Relaxed structures from a DFT study of one He atom in amorphous Si2N2O

They can include metastable forms, forms that only their symmetry keeps from distorting, and reference structures, such as a clean host or a free molecule. Many lattices were held, and may come from another functional. Learned potentials proposed many of the starting structures, and made any amorphous part.

A cell of the film with one added He (1 He, 44 N, 22 O and 44 Si atoms), relaxed in r2SCAN+rVV10:
111
Lattice="11.0211 -0.1372 0.0608 -0.1372 10.9211 0.0347 0.0607 0.0347 10.7902" pbc="T T T"
N 10.369 7.368 0.239
Si 1.768 1.761 0.305
N 6.627 2.118 0.444
Si 2.332 8.044 0.413
Si 9.256 6.148 0.751
O 5.855 6.984 0.838
N 3.046 0.748 0.908
Si 5.651 3.52 0.907
N 9.781 4.442 0.937
N 3.102 6.561 0.952
Si 6.308 0.558 1.161
O 9.877 9.862 1.21
O 1.229 2.887 1.322
Si 10.687 8.483 1.472
N 1.389 8.795 1.58
Si 0.049 3.865 1.821
O 7.613 0.08 2.012
N 4.541 2.785 2.051
N 8.297 6.761 2.13
N 6.076 4.736 2.177
O 0.953 5.165 2.227
Si 6.59 6.401 2.179
O 5.169 0.186 2.257
Si 3.918 1.229 2.319
Si 2.421 5.86 2.415
O 0.762 0.702 2.837
N 10.56 7.885 3.039
N 10.258 2.829 3.14
Si 4.82 4.053 3.157
O 3.483 4.927 3.18
Si 1.234 8.391 3.252
O 6.053 7.167 3.543
Si 7.617 0.06 3.658
N 2.061 6.969 3.699
Si 9.276 7 3.662
Si 10.606 1.262 3.857
N 3.448 0.892 3.954
O 7.736 3.299 3.988
O 9.429 5.405 3.971
Si 1.795 0.448 4.123
Si 9.247 3.805 4.103
N 9.263 0.187 4.238
N 1.529 9.65 4.342
N 6.371 1.042 4.389
N 7.293 9.427 4.455
O 5.245 3.564 4.644
Si 6.027 8.302 4.729
Si 4.872 0.241 4.881
Si 6.591 2.667 4.933
N 4.664 9.395 4.935
N 0.748 1.435 5.119
Si 1.868 6.437 5.346
N 9.192 7.869 5.27
Si 8.779 9.595 5.282
O 9.733 3.517 5.607
O 2.647 5.07 5.743
N 0.217 6.278 5.92
Si 1.641 9.283 5.987
N 5.547 7.39 6.229
N 2.518 7.805 6.185
Si 4.145 8.362 6.246
Si 10.371 7.536 6.528
N 4.93 0.676 6.577
N 6.953 2.754 6.602
Si 10.387 4.685 6.561
O 2.364 10.616 6.563
Si 0.858 2.116 6.689
N 0.155 9.199 6.716
O 8.867 10.093 6.85
N 0.646 3.85 7.043
Si 2.345 4.119 7.053
N 2.535 2.377 7.157
N 8.843 5.112 7.336
Si 5.909 1.72 7.521
Si 3.669 10.721 7.55
Si 7.505 4.033 7.648
Si 10.277 10.247 7.706
N 10.855 1.038 7.779
Si 5.914 6.76 7.835
N 4.092 9.123 7.778
N 6.118 5.062 7.89
O 3.3 4.757 8.215
N 10.117 7.194 8.207
O 7.378 7.384 8.212
N 4.881 2.693 8.502
Si 8.66 6.419 8.498
O 6.846 0.921 8.581
Si 3.288 2.102 8.671
Si 4.82 4.362 8.778
N 3.482 0.441 9.024
N 4.641 6.939 9.135
Si 3.465 8.229 9.065
N 7.986 3.298 9.165
Si 10.538 1.74 9.338
N 10.367 9.597 9.312
Si -0.004 8.099 9.397
O 10.542 3.348 9.492
N 1.731 7.892 9.534
Si 7.602 1.759 9.759
O 2.484 2.737 9.916
N 8.592 5.728 10.044
N 9.103 0.982 10.055
Si 9.218 4.119 10.117
N 0.504 1.032 10.417
N 5.029 4.611 10.488
He 7.619 8.96 10.52
N 3.639 9.053 10.583
Si 3.882 10.715 10.583
Si 10.09 10.694 10.618
O 5.539 10.768 10.718
Si 4.693 6.292 10.81

A cell of the film with one added He (1 He, 44 N, 22 O and 44 Si atoms), relaxed in r2SCAN+rVV10:
111
Lattice="11.0211 -0.1372 0.0608 -0.1372 10.9211 0.0347 0.0607 0.0347 10.7902" pbc="T T T"
N 10.374 7.363 0.24
Si 1.764 1.754 0.303
N 6.622 2.119 0.443
Si 2.335 8.055 0.416
Si 9.259 6.145 0.752
O 5.864 6.987 0.833
N 3.048 0.748 0.906
Si 5.648 3.522 0.905
N 9.779 4.437 0.938
N 3.107 6.571 0.955
Si 6.311 0.559 1.162
O 9.865 9.854 1.211
O 1.227 2.883 1.319
Si 10.686 8.481 1.473
N 1.387 8.802 1.581
Si 0.05 3.863 1.822
O 7.616 0.086 2.013
N 4.539 2.787 2.051
N 8.299 6.759 2.13
N 6.075 4.739 2.175
O 0.957 5.164 2.223
Si 6.592 6.403 2.177
O 5.17 0.189 2.255
Si 3.918 1.231 2.317
Si 2.422 5.864 2.414
O 0.762 0.701 2.838
N 10.561 7.885 3.041
N 10.26 2.828 3.142
Si 4.82 4.056 3.156
O 3.484 4.931 3.179
Si 1.233 8.393 3.253
O 6.054 7.168 3.541
Si 7.618 0.062 3.659
N 2.059 6.971 3.699
Si 9.278 6.999 3.663
Si 10.607 1.262 3.858
N 3.448 0.892 3.952
O 7.737 3.3 3.987
O 9.433 5.404 3.972
Si 1.796 0.448 4.124
Si 9.249 3.805 4.105
N 9.264 0.187 4.24
N 1.528 9.65 4.346
N 6.372 1.043 4.389
N 7.294 9.428 4.454
O 5.245 3.566 4.642
Si 6.028 8.303 4.728
Si 4.872 0.242 4.879
Si 6.591 2.669 4.931
N 4.665 9.395 4.934
N 0.748 1.434 5.12
Si 1.868 6.437 5.346
N 9.193 7.868 5.271
Si 8.78 9.594 5.28
O 9.732 3.516 5.609
O 2.645 5.067 5.738
N 0.217 6.276 5.921
Si 1.641 9.282 5.99
N 5.551 7.392 6.229
N 2.52 7.804 6.186
Si 4.147 8.362 6.246
Si 10.371 7.533 6.53
N 4.929 0.678 6.574
N 6.952 2.757 6.6
Si 10.387 4.684 6.564
O 2.363 10.615 6.565
Si 0.857 2.114 6.691
N 0.155 9.197 6.72
O 8.865 10.091 6.848
N 0.645 3.849 7.047
Si 2.345 4.116 7.049
N 2.536 2.375 7.155
N 8.843 5.113 7.337
Si 5.907 1.723 7.518
Si 3.671 10.721 7.548
Si 7.503 4.035 7.649
Si 10.273 10.244 7.706
N 10.854 1.033 7.78
Si 5.915 6.765 7.837
N 4.096 9.124 7.777
N 6.118 5.066 7.89
O 3.3 4.757 8.209
N 10.12 7.19 8.209
O 7.379 7.387 8.222
N 4.879 2.696 8.501
Si 8.661 6.419 8.501
O 6.841 0.921 8.577
Si 3.288 2.101 8.67
Si 4.818 4.365 8.776
N 3.488 0.441 9.024
N 4.638 6.941 9.134
Si 3.466 8.235 9.066
N 7.978 3.298 9.167
Si 10.532 1.732 9.34
N 10.353 9.593 9.313
Si -0.004 8.101 9.398
O 10.528 3.338 9.49
N 1.733 7.913 9.535
Si 7.595 1.758 9.757
O 2.476 2.729 9.912
N 8.593 5.726 10.046
N 9.094 0.977 10.055
Si 9.212 4.114 10.12
He 1.329 5.181 10.074
N 0.496 1.024 10.421
N 5.024 4.615 10.487
N 3.648 9.055 10.586
Si 3.89 10.717 10.583
Si 10.078 10.689 10.62
O 5.55 10.764 10.718
Si 4.695 6.298 10.81

A cell of the film with one added He (1 He, 44 N, 22 O and 44 Si atoms), relaxed in r2SCAN+rVV10:
111
Lattice="11.0211 -0.1372 0.0608 -0.1372 10.9211 0.0347 0.0607 0.0347 10.7902" pbc="T T T"
N 10.367 7.365 0.238
Si 1.768 1.755 0.306
N 6.624 2.119 0.44
Si 2.322 8.041 0.406
Si 9.255 6.144 0.751
O 5.848 6.989 0.845
N 3.05 0.745 0.909
Si 5.649 3.522 0.906
N 9.781 4.439 0.937
N 3.093 6.557 0.945
Si 6.314 0.56 1.16
O 9.867 9.858 1.208
O 1.228 2.881 1.322
Si 10.681 8.481 1.47
N 1.382 8.793 1.575
Si 0.049 3.861 1.821
O 7.618 0.086 2.013
N 4.534 2.793 2.048
N 8.297 6.759 2.129
N 6.078 4.736 2.177
O 0.953 5.16 2.229
Si 6.59 6.401 2.182
O 5.179 0.207 2.261
Si 3.919 1.235 2.319
Si 2.419 5.86 2.413
He 4.155 8.713 2.409
O 0.764 0.7 2.838
N 10.556 7.887 3.039
N 10.258 2.827 3.141
Si 4.821 4.057 3.157
O 3.487 4.937 3.182
Si 1.229 8.391 3.25
O 6.064 7.162 3.554
Si 7.62 0.062 3.659
N 2.056 6.969 3.697
Si 9.275 6.999 3.663
Si 10.609 1.262 3.858
N 3.451 0.89 3.953
O 7.736 3.299 3.988
O 9.431 5.404 3.97
Si 1.798 0.447 4.123
Si 9.248 3.805 4.104
N 9.266 0.187 4.239
N 1.532 9.648 4.341
N 6.376 1.041 4.395
N 7.298 9.427 4.453
O 5.245 3.563 4.642
Si 6.036 8.301 4.738
Si 4.876 0.242 4.884
Si 6.592 2.668 4.933
N 4.675 9.397 4.947
N 0.75 1.434 5.119
Si 1.869 6.437 5.344
N 9.192 7.868 5.27
Si 8.783 9.595 5.28
O 9.732 3.517 5.608
O 2.646 5.068 5.742
N 0.218 6.277 5.92
Si 1.643 9.281 5.986
N 5.551 7.39 6.234
N 2.522 7.804 6.183
Si 4.149 8.362 6.249
Si 10.371 7.534 6.528
N 4.928 0.68 6.579
N 6.952 2.757 6.602
Si 10.387 4.685 6.562
O 2.364 10.615 6.563
Si 0.859 2.115 6.69
N 0.157 9.198 6.716
O 8.868 10.092 6.848
N 0.645 3.849 7.043
Si 2.344 4.119 7.053
N 2.536 2.377 7.159
N 8.842 5.114 7.334
Si 5.908 1.724 7.522
Si 7.505 4.035 7.648
Si 3.67 10.722 7.55
Si 10.277 10.245 7.705
N 10.857 1.035 7.779
Si 5.915 6.763 7.841
N 4.092 9.124 7.779
N 6.119 5.065 7.893
O 3.298 4.758 8.215
N 10.115 7.193 8.206
O 7.377 7.388 8.226
N 4.88 2.697 8.504
Si 8.658 6.419 8.499
O 6.843 0.921 8.581
Si 3.289 2.103 8.673
Si 4.819 4.366 8.779
N 3.487 0.442 9.026
N 4.637 6.939 9.136
Si 3.46 8.227 9.061
N 7.989 3.297 9.163
Si 10.54 1.737 9.339
N 10.359 9.594 9.311
Si -0.009 8.097 9.396
O 10.544 3.345 9.493
N 1.726 7.888 9.528
Si 7.601 1.76 9.757
O 2.482 2.734 9.918
N 8.592 5.724 10.044
N 9.102 0.982 10.056
Si 9.22 4.116 10.117
N 0.503 1.026 10.419
N 5.029 4.615 10.488
N 3.63 9.051 10.577
Si 3.886 10.711 10.583
Si 10.084 10.692 10.617
O 5.545 10.754 10.726
Si 4.689 6.294 10.812

A cell of the film with one added He (1 He, 44 N, 22 O and 44 Si atoms), relaxed in r2SCAN+rVV10:
111
Lattice="11.0211 -0.1372 0.0608 -0.1372 10.9211 0.0347 0.0607 0.0347 10.7902" pbc="T T T"
N 10.369 7.366 0.244
Si 1.769 1.758 0.304
N 6.624 2.118 0.444
Si 2.333 8.046 0.416
Si 9.256 6.146 0.756
O 5.864 6.989 0.825
N 3.049 0.748 0.907
Si 5.651 3.523 0.906
N 9.783 4.44 0.94
N 3.107 6.564 0.955
Si 6.311 0.557 1.162
O 9.872 9.86 1.212
O 1.233 2.884 1.322
Si 10.687 8.484 1.475
N 1.389 8.796 1.582
Si 0.054 3.863 1.822
O 7.615 0.082 2.013
N 4.541 2.788 2.049
N 8.295 6.761 2.135
N 6.074 4.744 2.178
O 0.959 5.164 2.223
Si 6.586 6.411 2.175
O 5.17 0.189 2.256
Si 3.92 1.231 2.318
Si 2.425 5.861 2.417
O 0.764 0.698 2.837
N 10.561 7.887 3.043
N 10.267 2.825 3.141
Si 4.821 4.054 3.156
O 3.484 4.927 3.185
Si 1.235 8.392 3.254
O 6.032 7.19 3.525
Si 7.619 0.058 3.659
N 2.06 6.969 3.701
Si 9.281 6.995 3.664
Si 10.609 1.258 3.857
N 3.448 0.895 3.952
O 7.746 3.277 3.976
O 9.446 5.398 3.958
Si 1.797 0.447 4.123
Si 9.254 3.8 4.099
N 9.265 0.182 4.239
N 1.531 9.65 4.345
N 6.372 1.037 4.391
N 7.293 9.426 4.455
O 5.25 3.558 4.639
Si 6.019 8.31 4.723
Si 4.87 0.244 4.881
Si 6.597 2.662 4.928
N 4.658 9.4 4.936
N 0.748 1.431 5.12
He 7.059 5.491 5.216
Si 1.868 6.437 5.348
N 9.191 7.863 5.272
Si 8.778 9.59 5.282
O 9.726 3.521 5.609
O 2.647 5.07 5.744
N 0.217 6.277 5.924
Si 1.64 9.284 5.99
N 5.545 7.399 6.229
N 2.517 7.806 6.188
Si 4.143 8.366 6.248
Si 10.37 7.534 6.532
N 4.928 0.68 6.577
N 6.955 2.758 6.599
Si 10.386 4.684 6.566
O 2.361 10.617 6.566
Si 0.859 2.112 6.69
N 0.153 9.199 6.718
O 8.864 10.089 6.85
N 0.645 3.847 7.042
Si 2.344 4.117 7.053
N 2.536 2.376 7.157
N 8.849 5.11 7.348
Si 5.91 1.724 7.519
Si 3.669 10.724 7.551
Si 7.507 4.033 7.653
Si 10.273 10.245 7.707
N 10.853 1.035 7.78
Si 5.913 6.766 7.836
N 4.09 9.126 7.78
N 6.119 5.066 7.889
O 3.298 4.757 8.215
N 10.117 7.194 8.211
O 7.378 7.386 8.219
N 4.882 2.698 8.501
Si 8.66 6.419 8.505
O 6.845 0.924 8.579
Si 3.29 2.104 8.672
Si 4.82 4.366 8.777
N 3.487 0.444 9.026
N 4.637 6.94 9.132
Si 3.462 8.231 9.065
N 7.985 3.298 9.17
Si 10.538 1.738 9.34
N 10.359 9.595 9.314
Si -0.006 8.098 9.401
O 10.541 3.346 9.494
N 1.73 7.894 9.537
Si 7.599 1.759 9.76
O 2.482 2.736 9.915
N 9.101 0.982 10.057
Si 9.219 4.119 10.12
N 8.591 5.727 10.05
N 0.502 1.029 10.419
N 5.029 4.614 10.487
N 3.64 9.054 10.583
Si 3.888 10.715 10.583
Si 10.085 10.694 10.619
O 5.548 10.761 10.719
Si 4.695 6.296 10.808

A cell of the film with one added He (1 He, 44 N, 22 O and 44 Si atoms), relaxed in r2SCAN+rVV10:
111
Lattice="11.0211 -0.1372 0.0608 -0.1372 10.9211 0.0347 0.0607 0.0347 10.7902" pbc="T T T"
Si 4.626 6.27 0.048
Si 1.753 1.763 0.335
N 10.356 7.364 0.267
Si 2.323 8.05 0.441
N 6.621 2.127 0.457
Si 9.241 6.144 0.779
N 3.027 0.741 0.93
Si 5.639 3.527 0.917
O 5.848 6.999 0.867
N 9.749 4.432 0.963
N 3.094 6.566 0.978
Si 6.303 0.566 1.179
O 9.859 9.86 1.233
O 1.213 2.892 1.352
Si 10.673 8.483 1.498
N 1.375 8.797 1.604
Si 0.026 3.867 1.841
O 7.611 0.1 2.03
N 4.535 2.767 2.042
N 6.032 4.75 2.205
O 0.91 5.189 2.221
Si 6.572 6.411 2.213
N 8.283 6.756 2.159
O 5.164 0.18 2.273
Si 3.909 1.217 2.332
Si 2.391 5.85 2.425
O 0.755 0.708 2.862
N 10.55 7.888 3.067
N 10.244 2.836 3.169
Si 4.777 4.026 3.158
O 3.405 4.852 3.166
Si 1.226 8.389 3.276
O 6.056 7.196 3.575
Si 7.618 0.071 3.676
N 2.052 6.96 3.718
Si 9.265 7.004 3.691
Si 10.603 1.272 3.882
N 3.44 0.894 3.968
O 7.713 3.323 4.008
O 9.421 5.411 4.003
Si 1.788 0.45 4.147
Si 9.231 3.812 4.13
N 9.262 0.198 4.261
N 6.37 1.042 4.408
N 1.522 9.649 4.365
N 7.298 9.443 4.473
O 5.2 3.508 4.636
Si 6.034 8.332 4.762
Si 4.864 0.253 4.899
Si 6.573 2.668 4.943
He 4.707 5.751 4.969
N 4.658 9.41 4.955
N 0.743 1.441 5.144
N 9.185 7.878 5.297
Si 8.779 9.606 5.304
Si 1.854 6.439 5.369
O 9.712 3.52 5.634
O 2.607 5.059 5.765
N 0.205 6.284 5.944
Si 1.639 9.282 6.009
N 2.526 7.805 6.201
N 5.586 7.472 6.293
Si 4.149 8.388 6.277
N 4.912 0.693 6.594
N 6.929 2.775 6.614
Si 10.37 4.691 6.585
Si 10.362 7.54 6.555
O 2.351 10.625 6.578
Si 0.845 2.119 6.716
N 0.155 9.199 6.745
O 8.866 10.098 6.873
N 0.621 3.852 7.076
Si 2.319 4.125 7.085
N 2.518 2.386 7.191
N 8.827 5.129 7.355
Si 5.89 1.74 7.537
Si 3.651 10.741 7.571
Si 7.488 4.051 7.662
Si 10.273 10.247 7.732
N 10.848 1.037 7.806
N 4.067 9.143 7.808
N 6.105 5.089 7.903
Si 5.92 6.795 7.88
O 3.28 4.775 8.237
N 10.116 7.194 8.234
O 7.381 7.406 8.281
N 4.866 2.716 8.521
Si 8.657 6.426 8.531
O 6.827 0.933 8.59
Si 3.276 2.118 8.704
Si 4.806 4.387 8.792
N 3.473 0.457 9.049
Si 3.45 8.24 9.091
N 7.973 3.304 9.175
N 4.633 6.956 9.164
N 10.354 9.597 9.339
Si 10.525 1.741 9.363
Si -0.014 8.099 9.427
O 10.527 3.348 9.52
N 1.722 7.896 9.563
Si 7.588 1.765 9.769
O 2.473 2.746 9.952
N 9.086 0.982 10.071
Si 9.199 4.117 10.14
N 8.581 5.727 10.069
N 0.486 1.036 10.447
N 5.024 4.628 10.503
N 3.628 9.061 10.61
Si 3.874 10.722 10.603
Si 10.072 10.696 10.642
O 5.534 10.776 10.734

A cell of the film with one added He (1 He, 44 N, 22 O and 44 Si atoms), relaxed in r2SCAN+rVV10:
111
Lattice="11.2643 -0.0167 0.0338 -0.0167 10.9049 0.0564 0.0338 0.0564 10.6655" pbc="T T T"
N 0.909 2.765 0.237
Si 6.053 7.447 0.171
N 2.361 8.04 0.313
Si 0.917 8.965 0.34
Si 8.775 5.951 0.449
Si 0.385 1.111 0.57
O 1.665 5.374 0.571
N 7.08 6.246 0.842
N 3.452 3.303 0.989
N 6.494 10.706 0.976
Si 4.973 9.832 1.098
N 1.24 10.529 1.088
Si 1.827 3.861 1.153
Si 6.521 4.698 1.207
Si 1.846 6.797 1.354
O 5.329 8.254 1.404
O 5.678 2.279 1.627
N 0.325 7.701 1.605
O 10.624 1.099 1.848
N 9.632 5.673 1.906
O 7.663 3.938 2.017
Si 6.688 1.05 2.079
O 5.127 4.85 2.143
O 8.217 1.542 2.188
N 3.979 10.622 2.193
Si 4.478 3.116 2.292
Si 2.303 10.433 2.491
O 1.391 3.972 2.741
N 2.873 6.474 2.728
Si 10.469 6.945 2.747
Si 9.438 0.706 2.856
O 8.799 10.107 2.886
Si 8.803 4.572 2.958
Si 4.423 5.981 3.3
O 2.147 9.012 3.321
O 9.147 7.683 3.383
N 6.023 0.726 3.544
N 10.05 3.624 3.525
O 2.374 0.684 3.572
Si 4.154 0.692 3.669
N 4.131 2.525 3.789
Si 0.297 4.412 3.883
Si 2.976 7.771 3.921
N 4.709 7.512 4.008
Si 8.439 8.987 4.019
N 0.069 6.179 4.126
O 7.864 5.128 4.173
N 9.882 1.003 4.5
N 4.935 4.99 4.566
N 6.811 9.15 4.656
Si 10.156 2.628 4.909
Si 6.259 10.784 5
Si 4.695 3.397 5.127
Si 6.57 5.064 5.153
N 4.495 10.82 5.244
Si 5.76 7.96 5.314
N 0.379 3.436 5.355
N 9.298 9.399 5.377
N 2.369 7.303 5.453
Si 0.737 6.827 5.677
N 6.326 3.405 5.761
Si 9.171 0.124 5.867
N 6.732 6.625 5.933
N 7.447 0.661 6.046
N 9.049 2.823 6.144
O 3.632 3.22 6.319
Si 7.439 2.349 6.533
N 4.617 8.499 6.545
Si 3.774 10.085 6.583
O 0.888 5.57 6.707
N 0.127 8.095 6.726
Si 9.851 8.82 6.84
O 2.129 9.985 6.808
Si 3.395 7.296 6.865
Si 0.628 3.995 6.959
O 8.901 5.348 7.1
N 3.887 5.753 7.331
Si 7.739 6.495 7.339
N 10.049 10.531 7.369
Si 9.172 3.781 7.541
O 4.251 0.166 7.718
Si 3.302 4.084 7.655
N 8.651 7.941 7.781
Si 1.29 8.915 7.803
N 1.795 3.386 8.078
N 7.739 3.042 8.185
N 10.69 3.607 8.197
N 2.639 7.974 8.286
N 6.694 5.689 8.486
Si 4.96 5.704 8.7
O 6.548 0.192 8.981
N 4.306 4.11 8.984
Si 10.441 10.633 9.031
Si 4.911 0.191 9.157
Si 0.535 2.771 9.192
He 0.296 6.258 9.166
Si 7.273 4.246 9.287
N 0.409 9.379 9.293
Si 8.648 8.375 9.456
N 11.152 1.146 9.595
Si 3.548 8.218 9.744
O 4.496 1.574 9.881
N 4.738 6.953 9.868
N 9.046 10.044 9.877
N 7.072 8.585 10.018
O 8.673 4.718 10.082
N 4.341 9.758 10.129
Si 7.343 10.286 10.204
Si 4.603 3.12 10.292
O 9.447 7.261 10.329
N 6.165 3.869 10.512

A cell of the film with one added He (1 He, 44 N, 22 O and 44 Si atoms), relaxed in r2SCAN+rVV10:
111
Lattice="11.2643 -0.0167 0.0338 -0.0167 10.9049 0.0564 0.0338 0.0564 10.6655" pbc="T T T"
N 0.906 2.766 0.238
Si 6.058 7.447 0.173
N 2.363 8.044 0.318
Si 0.915 8.965 0.343
Si 8.781 5.947 0.441
Si 0.385 1.11 0.567
O 1.656 5.377 0.56
N 7.087 6.245 0.838
N 3.453 3.308 0.987
N 6.502 10.711 0.986
Si 1.824 3.866 1.149
Si 4.978 9.834 1.105
N 1.234 10.53 1.094
Si 6.525 4.697 1.202
Si 1.843 6.797 1.351
O 5.337 8.255 1.408
O 5.684 2.285 1.633
N 0.323 7.703 1.607
O 10.598 1.099 1.825
N 9.637 5.672 1.902
O 7.676 3.935 1.998
Si 6.684 1.053 2.096
O 5.133 4.852 2.141
N 3.975 10.62 2.194
O 8.203 1.552 2.267
Si 4.477 3.119 2.291
Si 2.299 10.43 2.494
O 1.392 3.98 2.738
N 2.87 6.473 2.725
Si 10.467 6.946 2.748
Si 9.443 0.703 2.869
O 8.807 10.103 2.888
Si 8.808 4.568 2.951
Si 4.422 5.983 3.296
O 2.142 9.01 3.324
O 9.142 7.678 3.384
N 6.003 0.721 3.549
N 10.056 3.623 3.524
O 2.367 0.681 3.574
Si 4.146 0.691 3.674
N 4.122 2.527 3.786
Si 0.3 4.417 3.882
Si 2.971 7.768 3.922
N 4.705 7.513 4.008
Si 8.438 8.985 4.021
N 0.068 6.182 4.128
O 7.861 5.123 4.159
N 9.908 0.998 4.508
N 4.933 4.991 4.561
N 6.809 9.15 4.657
Si 10.165 2.629 4.91
Si 6.253 10.783 5.005
Si 4.693 3.398 5.122
Si 6.57 5.063 5.144
Si 5.757 7.96 5.312
N 4.487 10.818 5.251
N 0.384 3.445 5.357
N 9.298 9.399 5.378
N 2.366 7.3 5.454
N 6.326 3.404 5.748
Si 0.733 6.83 5.682
Si 9.177 0.125 5.867
N 6.733 6.624 5.925
N 7.452 0.664 6.038
N 9.053 2.825 6.139
O 3.634 3.22 6.318
Si 7.44 2.353 6.523
N 4.616 8.496 6.548
Si 3.773 10.083 6.59
O 0.877 5.581 6.725
N 0.125 8.099 6.729
Si 9.849 8.821 6.841
O 2.129 9.984 6.819
Si 3.393 7.296 6.866
Si 0.626 4.002 6.964
O 8.901 5.352 7.092
N 3.886 5.753 7.329
Si 7.737 6.498 7.333
N 10.049 10.53 7.371
Si 9.17 3.785 7.535
O 4.258 0.164 7.724
Si 3.302 4.085 7.653
N 8.646 7.945 7.779
Si 1.289 8.911 7.81
N 1.795 3.388 8.077
N 7.731 3.054 8.168
N 10.687 3.608 8.2
N 2.639 7.97 8.291
N 6.691 5.697 8.48
Si 4.958 5.708 8.7
O 6.555 0.193 8.989
N 4.306 4.112 8.981
Si 10.447 10.631 9.031
Si 4.918 0.192 9.162
Si 0.538 2.77 9.19
Si 7.267 4.253 9.277
N 0.409 9.374 9.297
Si 8.655 8.374 9.455
N 11.172 1.14 9.587
Si 3.55 8.22 9.748
O 4.5 1.575 9.884
N 4.74 6.955 9.871
N 9.052 10.043 9.881
N 7.081 8.585 10.025
O 8.671 4.719 10.071
N 4.348 9.758 10.134
Si 7.349 10.285 10.212
Si 4.604 3.122 10.29
O 9.461 7.25 10.311
He 8.672 1.98 10.477
N 6.166 3.87 10.507

A cell of the film with one added He (1 He, 44 N, 22 O and 44 Si atoms), relaxed in r2SCAN+rVV10:
111
Lattice="11.2643 -0.0167 0.0338 -0.0167 10.9049 0.0564 0.0338 0.0564 10.6655" pbc="T T T"
N 0.908 2.767 0.237
Si 6.058 7.443 0.17
N 2.365 8.044 0.319
Si 0.919 8.967 0.34
Si 8.781 5.946 0.443
Si 0.387 1.113 0.569
O 1.655 5.378 0.562
N 7.087 6.244 0.839
N 3.45 3.306 0.988
N 6.496 10.703 0.975
Si 4.975 9.828 1.096
N 1.241 10.531 1.088
Si 1.823 3.867 1.151
Si 6.521 4.699 1.207
Si 1.843 6.798 1.353
O 5.334 8.25 1.403
O 5.674 2.275 1.625
N 0.323 7.706 1.604
O 10.623 1.102 1.845
N 9.632 5.677 1.905
O 7.659 3.939 2.022
Si 6.688 1.05 2.077
O 5.126 4.852 2.141
O 8.216 1.546 2.188
N 3.98 10.616 2.192
Si 4.476 3.116 2.291
Si 2.304 10.43 2.49
O 1.387 3.984 2.74
N 2.871 6.474 2.727
Si 10.466 6.953 2.745
Si 9.439 0.714 2.857
O 8.797 10.115 2.889
Si 8.801 4.577 2.958
Si 4.422 5.981 3.299
O 2.145 9.012 3.324
O 9.142 7.689 3.377
N 6.023 0.723 3.542
N 10.05 3.629 3.52
O 2.376 0.683 3.568
Si 4.156 0.689 3.668
N 4.131 2.523 3.788
Si 0.292 4.427 3.881
Si 2.974 7.769 3.922
N 4.707 7.511 4.009
Si 8.438 8.992 4.019
N 0.065 6.192 4.126
O 7.866 5.131 4.175
N 9.888 1.012 4.5
N 4.936 4.988 4.563
N 6.811 9.148 4.657
Si 10.155 2.641 4.91
Si 6.26 10.783 5
Si 4.694 3.396 5.126
Si 6.57 5.063 5.152
N 4.495 10.813 5.243
Si 5.761 7.957 5.315
N 0.365 3.473 5.36
N 9.301 9.406 5.374
N 2.369 7.298 5.453
Si 0.733 6.836 5.68
N 6.325 3.405 5.761
Si 9.174 0.131 5.865
N 6.731 6.622 5.933
N 7.448 0.662 6.043
N 9.048 2.823 6.147
He 1.378 1.248 6.17
O 3.629 3.215 6.317
Si 7.438 2.348 6.533
N 4.621 8.49 6.551
Si 3.785 10.075 6.586
O 0.877 5.594 6.731
N 0.124 8.103 6.726
Si 9.849 8.826 6.838
O 2.148 9.949 6.817
Si 3.395 7.289 6.867
Si 0.622 4.018 6.969
O 8.899 5.347 7.098
N 3.894 5.746 7.326
Si 7.738 6.495 7.338
N 10.047 10.535 7.369
Si 9.169 3.781 7.544
O 4.257 0.166 7.716
Si 3.303 4.081 7.653
N 8.648 7.944 7.775
Si 1.293 8.898 7.812
N 1.791 3.398 8.079
N 7.737 3.039 8.186
N 10.686 3.616 8.205
N 2.635 7.948 8.296
N 6.697 5.687 8.487
Si 4.963 5.699 8.7
O 6.552 0.185 8.98
N 4.31 4.103 8.98
Si 10.444 10.633 9.03
Si 4.915 0.188 9.157
Si 0.535 2.776 9.192
Si 7.272 4.243 9.288
N 0.412 9.378 9.294
Si 8.656 8.37 9.452
N 11.156 1.147 9.593
Si 3.55 8.21 9.747
O 4.499 1.57 9.883
N 4.742 6.947 9.87
N 9.052 10.039 9.878
N 7.082 8.58 10.021
O 8.673 4.707 10.085
N 4.345 9.752 10.126
Si 7.348 10.281 10.205
Si 4.603 3.116 10.293
O 9.461 7.243 10.306
N 6.163 3.868 10.514
